Relaxed surfaces of Mg2Rh2PdSn4 (I-4m2)

Miller indices refer to the conventional cell with roughly a = 4.5 Å, c = 18.9 Å. A slab's termination, or an adsorbate's site, needn't be the most stable one. Unless it was free, the lattice is the bulk crystal's, which may come from another functional.

A (103) slab (4 Mg, 2 Pd, 4 Rh and 8 Sn atoms), relaxed in RPBE with the first 9 atoms held:
18
Lattice="4.5375 0 0 -2.2687 11.7405 0 0 0 19.9144" pbc="T T F"
Sn 2.268 6.492 5.893
Mg 0.001 2.601 6.114
Mg 0.001 10.331 6.212
Rh 0 7.739 6.83
Rh 2.269 3.905 6.887
Pd 2.269 11.692 6.858
Sn 2.269 1.271 7.797
Sn 0 5.164 7.783
Sn 2.269 9.057 7.768
Mg 0 7.767 9.544
Mg -0.001 0.008 9.581
Sn 2.268 3.878 9.602
Rh 2.267 1.311 10.494
Rh -0.001 5.141 10.51
Pd 2.269 9.101 10.538
Sn -0.001 10.504 11.314
Sn 2.268 6.433 11.366
Sn -0.002 2.517 11.512

A (103) slab (4 Mg, 2 Pd, 4 Rh and 8 Sn atoms), relaxed in RPBE with the first 9 atoms held:
18
Lattice="4.5375 0 0 -2.2687 11.7405 0 0 0 19.9144" pbc="T T F"
Sn -0.001 2.492 5.852
Sn 2.269 6.399 6.02
Sn -0.001 10.462 6.048
Rh 2.269 1.275 6.83
Rh 0 5.108 6.887
Pd 2.269 9.062 6.859
Sn 2.269 3.849 7.783
Mg 0 7.743 7.797
Mg 2.269 11.696 7.769
Sn 2.268 1.259 9.587
Sn 0.001 5.179 9.601
Sn 2.268 8.904 9.631
Pd 2.27 11.647 10.435
Rh 2.272 3.898 10.451
Rh -0.001 7.655 10.569
Mg 0.001 10.283 11.045
Mg 0.002 2.58 11.199
Sn 2.267 6.421 11.57

A (103) slab with H added as an adsorbate (1 H, 8 Mg, 4 Pd, 8 Rh and 16 Sn atoms), relaxed in RPBE with the first 18 atoms held:
37
Lattice="9.0749 0 0 -2.2687 11.7405 0 0 0 19.9144" pbc="T T F"
Sn -0.001 2.492 5.852
Sn 4.537 2.492 5.852
Sn 2.269 6.399 6.02
Sn 6.807 6.399 6.02
Sn -0.001 10.462 6.048
Sn 4.537 10.462 6.048
Rh 2.269 1.275 6.83
Rh 6.806 1.275 6.83
Rh 0 5.108 6.887
Rh 4.537 5.108 6.887
Pd 2.269 9.062 6.859
Pd 6.806 9.062 6.859
Sn 2.269 3.849 7.783
Sn 6.806 3.849 7.783
Mg 0 7.743 7.797
Mg 4.537 7.743 7.797
Mg 2.269 11.696 7.769
Mg 6.806 11.696 7.769
Sn 2.263 1.276 9.616
Sn 6.807 1.254 9.553
Sn -0.005 5.158 9.586
Sn 4.584 5.158 9.59
Sn 2.268 8.888 9.617
Sn 6.805 8.89 9.608
Rh 2.284 3.9 10.448
Pd 2.264 11.641 10.427
Pd 6.809 11.635 10.415
Rh 6.822 3.878 10.587
Rh 0.001 7.625 10.587
Rh 4.539 7.639 10.589
Mg 0 10.264 11.01
Mg 4.539 10.276 11.016
Mg -0.015 2.585 11.237
Mg 4.571 2.581 11.228
Sn 2.281 6.411 11.549
Sn 6.809 6.453 11.565
H 7.269 3.251 12.089

A (103) slab with H added as an adsorbate (1 H, 8 Mg, 4 Pd, 8 Rh and 16 Sn atoms), relaxed in RPBE with the first 18 atoms held:
37
Lattice="9.0749 0 0 -2.2687 11.7405 0 0 0 19.9144" pbc="T T F"
Sn -0.001 2.492 5.852
Sn 4.537 2.492 5.852
Sn 2.269 6.399 6.02
Sn 6.807 6.399 6.02
Sn -0.001 10.462 6.048
Sn 4.537 10.462 6.048
Rh 2.269 1.275 6.83
Rh 6.806 1.275 6.83
Rh 0 5.108 6.887
Rh 4.537 5.108 6.887
Pd 2.269 9.062 6.859
Pd 6.806 9.062 6.859
Sn 2.269 3.849 7.783
Sn 6.806 3.849 7.783
Mg 0 7.743 7.797
Mg 4.537 7.743 7.797
Mg 2.269 11.696 7.769
Mg 6.806 11.696 7.769
Sn 2.269 1.242 9.594
Sn 6.797 1.262 9.593
Sn -0.004 5.218 9.604
Sn 4.533 5.174 9.59
Sn 2.265 8.89 9.616
Sn 6.802 8.898 9.619
Rh 2.265 3.896 10.443
Rh 6.805 3.913 10.446
Pd 2.267 11.63 10.425
Pd 6.802 11.639 10.419
Rh 4.531 7.653 10.582
Rh -0.002 7.672 10.762
Mg -0.004 10.282 11.091
Mg 4.538 10.279 11.05
Mg -0.004 2.587 11.16
Mg 4.538 2.579 11.18
Sn 2.303 6.397 11.591
Sn 6.767 6.41 11.587
H 0.016 8.58 12.159

A (103) slab with CO added as an adsorbate (1 C, 8 Mg, 1 O, 4 Pd, 8 Rh and 16 Sn atoms), relaxed in RPBE with the first 18 atoms held:
38
Lattice="9.0749 0 0 -2.2687 11.7405 0 0 0 19.9144" pbc="T T F"
Sn -0.001 2.492 5.852
Sn 4.537 2.492 5.852
Sn 2.269 6.399 6.02
Sn 6.807 6.399 6.02
Sn -0.001 10.462 6.048
Sn 4.537 10.462 6.048
Rh 2.269 1.275 6.83
Rh 6.806 1.275 6.83
Rh 0 5.108 6.887
Rh 4.537 5.108 6.887
Pd 2.269 9.062 6.859
Pd 6.806 9.062 6.859
Sn 2.269 3.849 7.783
Sn 6.806 3.849 7.783
Mg 0 7.743 7.797
Mg 4.537 7.743 7.797
Mg 2.269 11.696 7.769
Mg 6.806 11.696 7.769
Sn 2.265 1.247 9.562
Sn 6.802 1.254 9.589
Sn 0.05 5.161 9.604
Sn 4.484 5.156 9.603
Sn 2.266 8.91 9.58
Sn 6.805 8.894 9.611
Rh 6.804 3.909 10.429
Pd 2.272 11.624 10.411
Pd 6.8 11.626 10.416
Rh -0.006 7.644 10.578
Rh 4.539 7.634 10.574
Rh 2.267 3.823 10.803
Mg 0 10.267 11.023
Mg 4.537 10.257 11.02
Mg -0.049 2.546 11.156
Mg 4.584 2.546 11.161
Sn 6.806 6.408 11.533
Sn 2.265 6.578 11.6
C 2.268 3.465 12.637
O 2.265 3.245 13.793

A (103) slab with CO added as an adsorbate (1 C, 8 Mg, 1 O, 4 Pd, 8 Rh and 16 Sn atoms), relaxed in RPBE with the first 18 atoms held:
38
Lattice="9.0749 0 0 -2.2687 11.7405 0 0 0 19.9144" pbc="T T F"
Sn 2.268 6.492 5.893
Sn 6.805 6.492 5.893
Mg 0.001 2.601 6.114
Mg 4.538 2.601 6.114
Mg 0.001 10.331 6.212
Mg 4.538 10.331 6.212
Rh 0 7.739 6.83
Rh 4.537 7.739 6.83
Rh 2.269 3.905 6.887
Rh 6.806 3.905 6.887
Pd 2.269 11.692 6.858
Pd 6.806 11.692 6.858
Sn 2.269 1.271 7.797
Sn 6.806 1.271 7.797
Sn 0 5.164 7.783
Sn 4.537 5.164 7.783
Sn 2.269 9.057 7.768
Sn 6.806 9.057 7.768
Mg 4.541 7.816 9.488
Mg 6.803 11.726 9.549
Sn 2.209 3.9 9.626
Sn 6.876 3.905 9.627
Mg 0.001 7.75 9.571
Mg 2.274 11.729 9.575
Rh 2.276 1.306 10.49
Rh 6.805 1.309 10.489
Rh 4.541 5.116 10.48
Pd 2.274 9.122 10.527
Pd 6.803 9.137 10.53
Rh 0.002 5.157 10.907
Sn 2.414 6.523 11.348
Sn 0.005 10.509 11.309
Sn 4.533 10.509 11.332
Sn 4.537 2.502 11.442
Sn 6.657 6.53 11.356
Sn 0 2.327 11.556
C -0.004 5.205 12.776
O -0.004 5.245 13.944

A (103) slab (8 Mg, 4 Pd, 8 Rh and 16 Sn atoms), relaxed in RPBE with the first 18 atoms held:
36
Lattice="9.0749 0 0 -2.2687 11.7405 0 0 0 19.9144" pbc="T T F"
Sn -0.001 2.492 5.852
Sn 4.537 2.492 5.852
Sn 2.269 6.399 6.02
Sn 6.807 6.399 6.02
Sn -0.001 10.462 6.048
Sn 4.537 10.462 6.048
Rh 2.269 1.275 6.83
Rh 6.806 1.275 6.83
Rh 0 5.108 6.887
Rh 4.537 5.108 6.887
Pd 2.269 9.062 6.859
Pd 6.806 9.062 6.859
Sn 2.269 3.849 7.783
Sn 6.806 3.849 7.783
Mg 0 7.743 7.797
Mg 4.537 7.743 7.797
Mg 2.269 11.696 7.769
Mg 6.806 11.696 7.769
Sn 2.264 1.266 9.598
Sn 6.802 1.266 9.594
Sn -0.003 5.182 9.602
Sn 4.53 5.183 9.602
Sn 2.267 8.895 9.626
Sn 6.803 8.902 9.627
Rh 6.802 3.916 10.446
Pd 2.265 11.636 10.436
Pd 6.804 11.636 10.435
Rh 2.263 3.911 10.45
Rh -0.004 7.651 10.592
Rh 4.535 7.653 10.591
Mg 0 10.274 11.059
Mg 4.535 10.28 11.062
Mg -0.005 2.582 11.21
Mg 4.54 2.583 11.207
Sn 2.267 6.439 11.581
Sn 6.803 6.441 11.579
